Relaxed surfaces of TePt6Sn (I4mm)

Miller indices refer to the conventional cell with roughly a = 4.0 Å, c = 52.6 Å. A slab's termination, or an adsorbate's site, needn't be the most stable one. Unless it was free, the lattice is the bulk crystal's, which may come from another functional.

A (001) slab (36 Pt, 6 Sn and 6 Te atoms), relaxed in r2SCAN with the first 30 atoms held:
48
Lattice="4.0181 0 0 0 8.0363 0 0 0 37.9792" pbc="T T F"
Pt 2.009 0 12.93
Pt 0 2.009 12.93
Pt 2.009 4.018 12.93
Pt 0 6.027 12.93
Te 0 0 14.816
Te 0 4.018 14.816
Pt 2.009 0 16.676
Pt 0 2.009 16.676
Pt 2.009 4.018 16.676
Pt 0 6.027 16.676
Pt 0 0 18.682
Sn 2.009 2.009 18.712
Pt 0 4.018 18.682
Sn 2.009 6.027 18.712
Pt 2.009 0 20.659
Pt 0 2.009 20.659
Pt 2.009 4.018 20.659
Pt 0 6.027 20.659
Pt 0 0 22.619
Pt 2.009 2.009 22.621
Pt 0 4.018 22.619
Pt 2.009 6.027 22.621
Pt 2.009 0 24.586
Pt 0 2.009 24.586
Pt 2.009 4.018 24.586
Pt 0 6.027 24.586
Sn 2.009 2.009 26.546
Sn 2.009 6.027 26.546
Pt 0 0 26.573
Pt 0 4.018 26.573
Te 0 0 7.148
Te 0 4.019 7.148
Pt 2.009 0 8.861
Pt 0 2.009 8.863
Pt 2.009 4.018 8.861
Pt 0 6.027 8.865
Pt 0 0.001 10.868
Sn 2.009 2.009 10.937
Pt 0 4.017 10.868
Sn 2.009 6.027 10.938
Pt 4.015 2.009 28.446
Pt 4.015 6.027 28.503
Pt 2.005 4.153 28.634
Pt 2.005 7.901 28.634
Pt 2.008 2.009 30.245
Pt 0.003 6.027 31.197
Te 2.012 4.34 31.314
Te 2.012 7.714 31.314

A (118) slab (72 Pt, 12 Sn and 12 Te atoms), relaxed in r2SCAN with the first 40 atoms held:
96
Lattice="5.6825 0 0 2.8413 28.5825 0 0 0 24.2887" pbc="T T F"
Pt 1.421 2.531 10.327
Pt 4.262 2.531 10.327
Pt 2.841 13.115 10.268
Pt 5.683 13.117 10.27
Pt 2.841 0.071 10.809
Sn 5.683 0.133 10.836
Pt 1.421 10.752 10.793
Pt 4.262 10.752 10.793
Te 5.683 21.446 10.782
Pt 2.841 21.787 10.93
Sn 2.841 8.401 11.322
Pt 5.683 8.373 11.31
Pt 4.262 19.151 11.336
Pt 7.103 19.151 11.336
Pt 4.262 26.232 11.308
Pt 7.103 26.232 11.308
Pt 1.421 5.967 11.816
Pt 4.262 5.967 11.816
Pt 2.841 16.743 11.841
Sn 5.683 16.718 11.83
Te 2.841 24.106 11.935
Te 2.841 3.696 12.38
Pt 4.262 14.355 12.354
Pt 7.103 14.355 12.354
Pt 1.421 1.401 12.934
Pt 4.262 1.401 12.934
Pt 2.841 11.988 12.877
Pt 5.683 11.985 12.875
Pt 1.421 9.622 13.4
Pt 4.262 9.622 13.4
Te 2.841 20.317 13.389
Pt 2.841 27.524 13.416
Sn 5.683 27.585 13.443
Pt 5.683 20.658 13.537
Pt 2.841 7.244 13.917
Sn 5.683 7.271 13.929
Pt 4.262 18.021 13.943
Pt 7.103 18.021 13.943
Pt 4.262 25.102 13.915
Pt 7.103 25.102 13.915
Te 2.841 5.944 7.17
Pt 4.264 16.268 7.352
Pt 7.099 16.269 7.352
Pt 2.841 14.029 7.683
Pt 5.682 14.016 7.728
Pt 1.461 3.757 7.86
Pt 4.222 3.757 7.859
Sn 2.842 1.313 8.083
Pt 5.683 1.406 8.2
Pt 1.434 11.788 8.213
Pt 4.248 11.787 8.213
Te 2.835 22.413 8.191
Sn 5.682 9.47 8.595
Pt 5.707 22.917 8.609
Pt 2.841 9.473 8.695
Pt 4.31 20.294 8.676
Pt 7.046 20.288 8.671
Pt 4.193 27.66 8.683
Pt 7.173 27.66 8.683
Sn 2.841 18.033 8.85
Pt 5.681 17.91 9.137
Te 5.684 25.492 9.127
Pt 1.434 7.122 9.169
Pt 4.248 7.122 9.169
Te 5.683 4.88 9.775
Pt 4.253 15.489 9.856
Pt 7.111 15.489 9.856
Pt 1.386 4.856 14.284
Pt 4.296 4.856 14.284
Sn 2.841 15.623 14.389
Pt 5.682 15.568 14.411
Te 5.682 22.963 14.563
Pt 1.385 13.11 15.017
Pt 4.298 13.11 15.017
Te 5.682 2.097 15.297
Pt 2.841 10.843 15.473
Pt 5.682 10.815 15.529
Pt 4.311 28.493 15.602
Pt 7.054 28.492 15.602
Pt 1.418 8.589 16.031
Pt 4.264 8.589 16.031
Te 5.683 19.073 16.12
Pt 5.682 26.169 16.067
Sn 2.841 26.241 16.206
Pt 5.682 6.288 16.424
Pt 4.203 16.902 16.53
Pt 7.162 16.901 16.531
Pt 4.207 23.782 16.473
Pt 7.158 23.782 16.473
Sn 2.841 6.305 16.645
Pt 2.84 19.382 16.552
Pt 1.445 3.965 16.73
Pt 4.237 3.965 16.73
Pt 2.841 14.553 16.83
Sn 5.682 14.575 17.008
Te 2.841 21.797 17.489

A (118) slab (72 Pt, 12 Sn and 12 Te atoms), relaxed in r2SCAN with the first 35 atoms held:
96
Lattice="5.6825 0 0 2.8413 28.5825 0 0 0 24.651" pbc="T T F"
Pt 5.683 10.633 10.731
Sn 2.841 10.66 10.743
Pt 4.262 28.491 10.728
Pt 7.103 28.491 10.728
Pt 4.262 21.411 10.756
Pt 7.103 21.411 10.756
Pt 1.421 8.227 11.236
Pt 4.262 8.227 11.236
Pt 2.841 19.002 11.261
Sn 5.683 18.977 11.25
Te 2.841 26.365 11.355
Te 2.841 5.956 11.801
Pt 4.262 16.614 11.774
Pt 7.103 16.614 11.774
Pt 2.841 14.247 12.297
Pt 5.683 14.245 12.296
Pt 1.421 3.66 12.354
Pt 4.262 3.66 12.354
Pt 5.683 1.201 12.836
Pt 1.421 11.882 12.82
Pt 4.262 11.882 12.82
Te 2.841 22.576 12.81
Sn 2.841 1.262 12.863
Pt 5.683 22.917 12.958
Pt 2.841 9.503 13.338
Sn 5.683 9.531 13.35
Pt 4.262 27.361 13.335
Pt 7.103 27.361 13.335
Pt 4.262 20.281 13.363
Pt 7.103 20.281 13.363
Pt 1.421 7.097 13.843
Pt 4.262 7.097 13.843
Sn 2.841 17.848 13.857
Pt 5.683 17.872 13.868
Te 5.683 25.235 13.962
Sn 2.841 3.468 7.527
Pt 1.502 5.906 7.487
Pt 4.18 5.906 7.487
Te 2.841 24.52 7.467
Pt 5.683 3.608 7.685
Pt 1.414 14.085 7.832
Pt 4.268 14.085 7.832
Sn 5.683 11.74 7.946
Pt 5.683 25.071 8.004
Pt 1.366 1.288 8.102
Pt 4.317 1.288 8.102
Pt 4.296 22.405 8.124
Pt 7.069 22.405 8.124
Pt 2.841 11.81 8.16
Sn 2.841 20.103 8.515
Te 5.683 27.692 8.539
Pt 1.489 9.521 8.561
Pt 4.193 9.521 8.561
Pt 5.683 20.065 8.682
Te 5.683 7.417 9.004
Pt 4.25 17.789 9.141
Pt 7.115 17.789 9.141
Pt 5.683 15.553 9.595
Pt 2.841 15.472 9.682
Pt 1.41 4.724 9.862
Pt 4.272 4.724 9.862
Sn 5.683 2.324 10.216
Te 5.683 23.679 10.216
Pt 2.841 24.118 10.157
Pt 1.393 13.05 10.285
Pt 4.29 13.05 10.285
Pt 2.841 2.314 10.372
Pt 4.277 15.523 14.345
Pt 7.088 15.523 14.345
Te 5.683 4.693 14.408
Pt 2.841 13.131 14.771
Pt 5.683 13.12 14.812
Pt 1.426 2.426 14.992
Pt 4.256 2.426 14.992
Pt 2.841 0.015 15.408
Pt 1.426 10.604 15.521
Pt 4.257 10.604 15.521
Te 5.683 21.227 15.534
Pt 2.841 21.94 15.474
Sn 5.683 0.023 15.569
Pt 5.683 8.249 15.948
Pt 4.23 26.171 15.887
Pt 7.135 26.171 15.887
Pt 4.194 19.055 15.975
Pt 7.171 19.055 15.975
Sn 2.841 8.315 16.074
Pt 1.439 5.916 16.33
Pt 4.243 5.916 16.33
Pt 2.841 16.735 16.498
Sn 5.683 16.825 16.601
Te 2.841 24.17 16.808
Te 2.841 3.716 16.937
Pt 4.265 14.464 16.892
Pt 7.1 14.464 16.892
Pt 2.841 12.215 17.229
Pt 5.683 12.159 17.242

A (116) slab (72 Pt, 12 Sn and 12 Te atoms), relaxed in r2SCAN with the first 36 atoms held:
96
Lattice="5.6825 0 0 0 27.5763 0 0 0 24.7754" pbc="T T F"
Pt 2.841 2.708 10.555
Sn 0 2.772 10.576
Pt 1.421 17.074 10.743
Pt 4.262 17.074 10.743
Pt 1.421 8.673 11
Pt 4.262 8.673 11
Te 2.841 23.107 11.21
Pt 1.421 0.344 11.28
Pt 4.262 0.344 11.28
Pt 0 23.461 11.325
Pt 0 14.764 11.486
Pt 2.841 14.767 11.487
Te 2.841 6.466 11.776
Pt 1.421 20.874 11.978
Pt 4.262 20.874 11.978
Te 0 25.864 12.106
Pt 1.421 12.462 12.231
Pt 4.262 12.462 12.231
Pt 1.421 4.233 12.544
Pt 4.262 4.233 12.544
Pt 0 18.525 12.708
Sn 2.841 18.499 12.7
Pt 2.841 10.143 12.971
Sn 0 10.171 12.98
Pt 0 1.83 13.257
Sn 2.841 1.894 13.278
Pt 1.421 16.196 13.445
Pt 4.262 16.196 13.445
Pt 1.421 7.795 13.702
Pt 4.262 7.795 13.702
Te 0 22.229 13.912
Pt 2.841 22.582 14.027
Pt 1.421 27.042 13.983
Pt 4.262 27.042 13.983
Pt 0 13.889 14.189
Pt 2.841 13.886 14.188
Sn 2.841 20.035 7.34
Pt 1.504 6.012 7.439
Pt 4.178 6.012 7.439
Sn 0 11.874 7.538
Pt 0 20.016 7.505
Sn 2.841 3.598 7.75
Pt 2.841 11.924 7.738
Pt 0 3.758 7.909
Pt 1.427 17.761 8.05
Pt 4.255 17.761 8.05
Pt 1.49 9.632 8.221
Pt 4.193 9.632 8.221
Pt 1.342 1.48 8.52
Pt 4.34 1.48 8.52
Te 0 23.878 8.573
Pt 0 15.609 8.766
Pt 2.841 15.6 8.814
Te 0 7.606 8.867
Pt 2.841 24.391 8.887
Pt 1.461 21.731 9.141
Pt 4.222 21.731 9.141
Te 2.841 26.968 9.173
Pt 1.385 13.4 9.494
Pt 4.298 13.4 9.494
Pt 1.41 5.117 9.953
Pt 4.273 5.117 9.953
Pt 2.841 19.372 10.032
Sn 0 19.373 10.053
Pt 0 11.035 10.288
Sn 2.841 11.006 10.285
Te 0 5.531 14.332
Pt 1.429 19.919 14.528
Pt 4.254 19.919 14.528
Pt 1.422 11.573 14.765
Pt 4.26 11.573 14.765
Te 2.841 25.007 14.886
Pt 1.408 3.28 15.301
Pt 4.274 3.28 15.301
Pt 2.841 17.667 15.561
Pt 2.841 0.947 15.894
Sn 0 0.951 16.041
Sn 2.841 8.645 16.081
Pt 0 8.664 16.071
Pt 1.45 15.288 16.089
Pt 4.233 15.288 16.089
Pt 1.444 6.332 16.341
Pt 4.238 6.332 16.341
Pt 1.389 26.202 16.682
Pt 4.293 26.202 16.682
Pt 0 12.996 16.767
Pt 2.841 12.995 16.807
Sn 0 17.361 16.767
Te 2.841 21.818 16.981
Pt 1.367 19.631 17.092
Pt 4.316 19.631 17.092
Pt 1.419 10.69 17.17
Pt 4.264 10.69 17.17
Te 2.841 4.316 17.296
Pt 0 22.009 17.37
Te 0 24.502 18.072

A (101) slab (54 Pt, 9 Sn and 9 Te atoms), relaxed in r2SCAN with the first 26 atoms held:
72
Lattice="4.0181 0 0 -2.0091 26.3027 0 0 0 25.9479" pbc="T T F"
Te 0 23.305 10.795
Pt 0 1.589 11.146
Sn 2.009 3.674 11.306
Pt 0 5.666 11.459
Pt 0 9.4 11.745
Sn 2.009 11.431 11.9
Pt 0 13.372 12.049
Pt 2.009 15.329 12.199
Pt 0 17.287 12.349
Sn 2.009 19.241 12.499
Pt 0 21.271 12.654
Pt 2.009 23.522 12.827
Te 2.009 26.042 13.02
Pt 2.009 1.435 13.15
Pt 0 3.453 13.304
Pt 2.009 5.512 13.462
Te 0 7.393 13.606
Pt 2.009 9.247 13.748
Pt 0 11.248 13.901
Pt 2.009 13.219 14.052
Pt 0 15.172 14.202
Pt 2.009 17.133 14.352
Pt 0 19.115 14.504
Pt 2.009 21.118 14.657
Te 0 22.998 14.801
Pt 0 1.282 15.153
Sn 2.009 4.006 6.837
Pt 0 2.373 7.28
Pt 0 5.553 7.559
Sn 2.009 12.006 7.621
Pt 0 10.219 7.83
Pt 0 13.778 8.152
Pt 2.009 15.68 8.284
Sn 2.009 19.529 8.336
Pt 0 17.584 8.451
Pt 0 21.471 8.737
Te 0 0.026 8.754
Pt 2.009 23.672 9.021
Pt 2.009 1.668 9.133
Pt 2.009 5.844 9.434
Te 0 7.735 9.39
Pt 0 3.76 9.553
Pt 2.009 9.573 9.717
Pt 0 11.592 10.036
Pt 2.009 13.517 10.03
Pt 0 15.497 10.261
Pt 2.009 17.481 10.362
Pt 0 19.412 10.524
Pt 2.009 21.363 10.7
Sn 2.009 3.374 15.293
Pt 0 5.545 15.432
Pt 0 8.975 15.712
Sn 2.009 11.095 15.93
Pt 0 13.073 16.004
Pt 2.009 15.015 16.149
Pt 0 16.946 16.303
Sn 2.009 18.929 16.491
Pt 0 21.121 16.619
Pt 2.009 1.287 17.116
Pt 0 3.31 17.082
Pt 2.009 5.296 17.301
Te 2.009 25.981 17.412
Pt 2.009 8.946 17.607
Pt 2.009 23.391 17.624
Te 0 7.077 17.784
Pt 0 10.915 17.774
Pt 2.009 12.933 17.932
Pt 0 14.848 18.053
Pt 2.009 16.772 18.219
Pt 0 18.761 18.355
Pt 2.009 20.707 18.522
Te 0 22.365 19.103

A (116) slab (72 Pt, 12 Sn and 12 Te atoms), relaxed in r2SCAN with the first 36 atoms held:
96
Lattice="5.6825 0 0 0 27.5763 0 0 0 24.8786" pbc="T T F"
Te 2.841 4.71 10.409
Pt 1.421 19.118 10.61
Pt 4.262 19.118 10.61
Te 0 24.107 10.738
Pt 1.421 10.705 10.864
Pt 4.262 10.705 10.864
Pt 1.421 2.476 11.177
Pt 4.262 2.476 11.177
Sn 2.841 16.743 11.332
Pt 0 16.768 11.34
Sn 0 8.415 11.613
Pt 2.841 8.386 11.604
Pt 0 0.074 11.889
Sn 2.841 0.137 11.91
Pt 1.421 14.439 12.077
Pt 4.262 14.439 12.077
Pt 1.421 6.039 12.334
Pt 4.262 6.039 12.334
Te 0 20.472 12.544
Pt 1.421 25.286 12.615
Pt 4.262 25.286 12.615
Pt 2.841 20.826 12.659
Pt 0 12.132 12.821
Pt 2.841 12.13 12.82
Te 0 3.831 13.111
Pt 1.421 18.24 13.312
Pt 4.262 18.24 13.312
Te 2.841 23.229 13.44
Pt 1.421 9.827 13.566
Pt 4.262 9.827 13.566
Pt 1.421 1.598 13.879
Pt 4.262 1.598 13.879
Sn 0 15.864 14.034
Pt 2.841 15.89 14.042
Pt 0 7.508 14.306
Sn 2.841 7.537 14.315
Te 0 22.049 7.117
Te 0 6.35 7.444
Pt 2.841 22.629 7.568
Pt 0 13.722 7.684
Pt 2.841 13.743 7.677
Pt 1.391 -0.002 7.82
Pt 4.292 -0.002 7.82
Te 2.841 25.284 7.827
Pt 1.444 19.95 7.896
Pt 4.238 19.95 7.896
Pt 1.43 4.299 8.249
Pt 4.253 4.299 8.249
Pt 1.407 11.511 8.216
Pt 4.275 11.511 8.216
Sn 0 17.689 8.499
Pt 2.841 17.681 8.637
Pt 2.841 2.033 8.683
Sn 0 2.081 8.797
Pt 0 9.271 8.79
Sn 2.841 9.284 8.838
Pt 1.406 15.436 9.271
Pt 4.276 15.436 9.271
Pt 1.42 7.016 9.598
Pt 4.262 7.016 9.598
Te 2.841 21.34 9.842
Pt 0 21.717 9.883
Pt 1.434 26.13 9.977
Pt 4.249 26.13 9.977
Pt 0 13.031 10.232
Pt 2.841 13.039 10.2
Pt 2.841 26.748 14.523
Sn 0 26.818 14.55
Pt 1.44 13.539 14.69
Pt 4.243 13.539 14.69
Pt 1.446 5.148 14.92
Pt 4.236 5.148 14.92
Te 2.841 19.539 15.327
Pt 1.418 24.284 15.365
Pt 4.264 24.284 15.365
Pt 0 11.235 15.565
Pt 0 19.932 15.573
Pt 2.841 11.195 15.656
Pt 1.357 17.401 16.004
Pt 4.325 17.401 16.004
Te 2.841 2.758 16.074
Pt 1.409 9.008 16.288
Pt 4.273 9.008 16.288
Te 0 22.368 16.482
Pt 1.364 0.626 16.562
Pt 4.319 0.626 16.562
Pt 0 15.16 16.706
Pt 2.841 6.781 16.903
Sn 2.841 15.249 16.884
Pt 0 25.905 17.061
Sn 0 6.862 17.162
Pt 1.432 12.916 17.228
Pt 4.25 12.916 17.228
Sn 2.841 25.968 17.227
Pt 1.373 4.553 17.5
Pt 4.31 4.553 17.5

A (114) slab (72 Pt, 12 Sn and 12 Te atoms), relaxed in r2SCAN with the first 35 atoms held:
96
Lattice="5.6825 0 0 2.8413 26.8344 0 0 0 24.9729" pbc="T T F"
Pt 1.421 4.2 10.368
Pt 4.262 4.2 10.368
Te 5.683 25.074 10.531
Pt 4.262 20.098 10.906
Pt 7.103 20.098 10.906
Pt 2.841 13.972 11.032
Pt 5.683 13.969 11.032
Pt 1.421 7.86 11.161
Pt 4.262 7.86 11.161
Pt 2.841 1.881 11.319
Sn 5.683 1.946 11.334
Sn 2.841 17.807 11.863
Pt 5.683 17.833 11.869
Pt 1.421 11.753 12.005
Pt 4.262 11.753 12.005
Te 2.841 5.742 12.156
Pt 4.262 26.436 12.279
Pt 7.103 26.436 12.279
Te 5.683 21.64 12.694
Pt 4.262 15.591 12.836
Pt 7.103 15.591 12.836
Pt 2.841 22.003 12.772
Pt 2.841 9.521 12.975
Sn 5.683 9.55 12.981
Pt 1.421 3.598 13.145
Pt 4.262 3.598 13.145
Te 2.841 24.473 13.307
Pt 4.262 19.496 13.683
Pt 7.103 19.496 13.683
Pt 2.841 13.368 13.808
Pt 5.683 13.37 13.809
Pt 1.421 7.259 13.938
Pt 4.262 7.259 13.938
Sn 2.841 1.344 14.11
Pt 5.683 1.279 14.096
Te 5.683 22.771 7.225
Sn 5.683 10.655 7.412
Te 2.841 25.956 7.514
Pt 2.841 10.721 7.6
Pt 4.257 16.639 7.568
Pt 7.108 16.639 7.568
Pt 2.841 23.39 7.633
Pt 1.467 4.681 7.755
Pt 4.215 4.681 7.755
Pt 4.199 20.785 8.055
Pt 7.166 20.785 8.055
Pt 1.485 8.493 8.341
Pt 4.198 8.493 8.341
Pt 2.841 14.483 8.345
Pt 5.683 14.518 8.282
Sn 2.841 2.438 8.475
Pt 5.683 2.489 8.648
Sn 5.683 18.632 8.734
Pt 2.841 18.535 8.973
Te 5.683 6.478 9.092
Pt 1.387 12.378 9.193
Pt 4.296 12.378 9.193
Pt 1.425 0.233 9.415
Pt 4.257 0.233 9.415
Te 2.841 22.228 9.982
Pt 5.683 22.582 10.009
Sn 2.841 10.097 10.226
Pt 5.683 10.118 10.223
Pt 4.269 16.233 10.168
Pt 7.096 16.233 10.168
Pt 1.422 11.113 14.623
Pt 4.261 11.113 14.623
Pt 2.841 17.173 14.636
Sn 5.683 17.218 14.588
Te 5.683 5.103 14.759
Pt 4.293 25.732 15.015
Pt 7.072 25.732 15.015
Pt 4.224 14.851 15.697
Pt 7.141 14.851 15.697
Te 2.841 20.899 15.679
Pt 1.419 3.011 15.987
Pt 4.264 3.011 15.987
Sn 2.841 8.275 16.236
Pt 5.683 8.293 16.235
Pt 5.683 21.244 16.312
Pt 2.841 12.627 16.545
Pt 5.683 12.66 16.492
Pt 4.315 18.853 16.457
Pt 7.05 18.853 16.457
Te 5.683 23.793 16.457
Pt 2.841 0.741 16.699
Pt 1.445 6.008 16.72
Pt 4.238 6.008 16.72
Sn 5.683 0.889 16.933
Pt 1.418 10.403 17.095
Pt 4.265 10.403 17.095
Pt 5.683 16.597 17.189
Sn 2.841 16.666 17.371
Pt 4.168 25.486 17.701
Pt 7.197 25.486 17.701
Te 2.841 4.141 17.923

A (112) slab (72 Pt, 12 Sn and 12 Te atoms), relaxed in r2SCAN with the first 50 atoms held:
96
Lattice="5.6825 0 0 0 26.3793 0 0 0 28.7596" pbc="T T F"
Pt 0 10.909 11.52
Sn 2.841 10.939 11.523
Pt 1.421 0.972 11.873
Pt 4.262 0.972 11.873
Pt 0 14.822 11.944
Pt 2.841 14.825 11.944
Pt 1.421 5.037 12.313
Pt 4.262 5.037 12.313
Sn 2.841 18.726 12.367
Pt 0 18.753 12.37
Pt 1.421 8.761 12.716
Pt 4.262 8.761 12.716
Te 0 22.625 12.789
Pt 2.841 22.995 12.829
Pt 1.421 12.721 13.145
Pt 4.262 12.721 13.145
Te 2.841 25.507 13.102
Pt 2.841 2.831 13.503
Sn 0 2.898 13.51
Pt 1.421 16.625 13.568
Pt 4.262 16.625 13.568
Te 2.841 6.759 13.928
Pt 1.421 20.598 13.999
Pt 4.262 20.598 13.999
Sn 0 10.633 14.348
Pt 2.841 10.603 14.345
Pt 1.421 0.666 14.697
Pt 4.262 0.666 14.697
Pt 0 14.519 14.769
Pt 2.841 14.516 14.769
Pt 1.421 4.731 15.138
Pt 4.262 4.731 15.138
Sn 0 18.42 15.192
Pt 2.841 18.447 15.195
Pt 1.421 8.455 15.541
Pt 4.262 8.455 15.541
Te 2.841 22.319 15.614
Pt 0 22.689 15.654
Te 0 25.201 15.926
Pt 1.421 12.415 15.97
Pt 4.262 12.415 15.97
Pt 0 2.525 16.328
Sn 2.841 2.592 16.335
Pt 1.421 16.319 16.393
Pt 4.262 16.319 16.393
Te 0 6.453 16.753
Pt 1.421 20.292 16.823
Pt 4.262 20.292 16.823
Pt 0 10.297 17.17
Sn 2.841 10.327 17.173
Te 2.841 0.108 7.272
Te 0 22.902 7.266
Pt 2.841 23.909 7.525
Pt 1.446 20.998 8.438
Pt 4.237 20.998 8.438
Pt 1.449 1.336 9.09
Pt 4.234 1.336 9.09
Sn 0 18.875 9.491
Pt 2.841 18.922 9.677
Te 2.841 22.883 9.871
Pt 0 23.302 9.944
Te 0 25.867 10.204
Sn 2.841 3.227 10.6
Pt 0 3.141 10.764
Pt 1.432 16.827 10.777
Pt 4.251 16.827 10.777
Te 0 7.038 11.185
Pt 1.421 20.939 11.223
Pt 4.262 20.939 11.223
Pt 1.485 0.38 17.501
Pt 4.197 0.38 17.501
Pt 0 14.229 17.517
Pt 2.841 14.263 17.515
Pt 1.42 4.494 17.869
Pt 4.263 4.494 17.869
Pt 0 18.235 17.97
Sn 2.841 18.311 18.109
Pt 1.423 8.195 18.288
Pt 4.259 8.195 18.288
Pt 1.393 12.118 18.675
Pt 4.289 12.118 18.675
Pt 2.841 2.151 18.993
Pt 1.402 16.147 19.117
Pt 4.28 16.147 19.117
Sn 0 1.781 19.248
Te 2.841 5.976 19.791
Pt 2.841 10.088 19.93
Pt 2.841 14.12 20.202
Pt 0 14.15 20.259
Pt 1.341 3.858 20.458
Pt 4.342 3.858 20.458
Pt 1.394 8 20.912
Pt 4.289 8 20.912
Pt 1.417 12.114 21.29
Pt 4.265 12.114 21.29
Sn 0 9.994 21.866

A (103) slab (54 Pt, 9 Sn and 9 Te atoms), relaxed in r2SCAN with the first 27 atoms held:
72
Lattice="4.0181 0 0 -2.0091 26.9095 0 0 0 25.8249" pbc="T T F"
Pt 2.009 9.338 10.853
Pt 0 1.253 11.056
Sn 2.009 19.407 11.105
Pt 0 11.294 11.302
Sn 2.009 3.291 11.524
Pt 0 21.392 11.561
Pt 2.009 13.221 11.745
Pt 0 5.238 11.972
Pt 2.009 23.592 12.067
Pt 0 15.13 12.184
Pt 2.009 17.047 12.624
Te 2.009 26.054 12.633
Pt 0 8.888 12.811
Pt 2.009 0.803 13.014
Pt 0 18.984 13.069
Sn 2.009 10.873 13.267
Pt 0 2.775 13.467
Pt 2.009 20.942 13.519
Pt 0 12.771 13.703
Pt 2.009 4.788 13.93
Te 0 22.78 13.942
Pt 2.009 14.683 14.143
Te 0 6.626 14.352
Pt 0 16.597 14.582
Pt 2.009 8.438 14.769
Pt 0 0.353 14.972
Sn 2.009 18.507 15.021
Sn 2.009 4.333 7.12
Pt 0 2.661 7.329
Sn 2.009 20.393 7.272
Pt 0 12.483 7.552
Pt 0 22.251 7.8
Pt 2.009 14.318 7.961
Pt 0 5.726 8.08
Pt 2.009 24.35 8.301
Te 0 0.128 8.445
Pt 0 16.086 8.412
Pt 2.009 17.941 8.567
Pt 0 10.005 8.911
Pt 2.009 1.691 9.068
Pt 0 19.792 9.051
Sn 2.009 11.801 9.214
Pt 2.009 21.752 9.747
Pt 0 3.652 9.8
Pt 0 13.762 9.888
Pt 2.009 5.725 9.987
Te 0 23.782 9.955
Te 0 7.576 10.204
Pt 2.009 15.695 10.287
Pt 0 17.595 10.663
Pt 0 10.383 15.164
Sn 2.009 2.402 15.418
Pt 0 20.566 15.427
Pt 2.009 12.215 15.637
Pt 0 4.498 15.843
Pt 0 14.211 15.944
Pt 2.009 16.284 16.554
Pt 0 8.26 16.763
Pt 2.009 22.815 16.777
Pt 2.009 0.113 16.946
Pt 0 18.136 17.013
Te 2.009 25.396 16.976
Pt 0 2.093 17.175
Pt 2.009 20.04 17.261
Pt 0 11.916 17.489
Pt 2.009 4.102 17.626
Sn 2.009 9.975 17.574
Pt 2.009 6.961 17.863
Pt 2.009 13.807 17.861
Te 0 21.564 18.072
Pt 0 15.588 18.156
Te 0 5.477 18.763
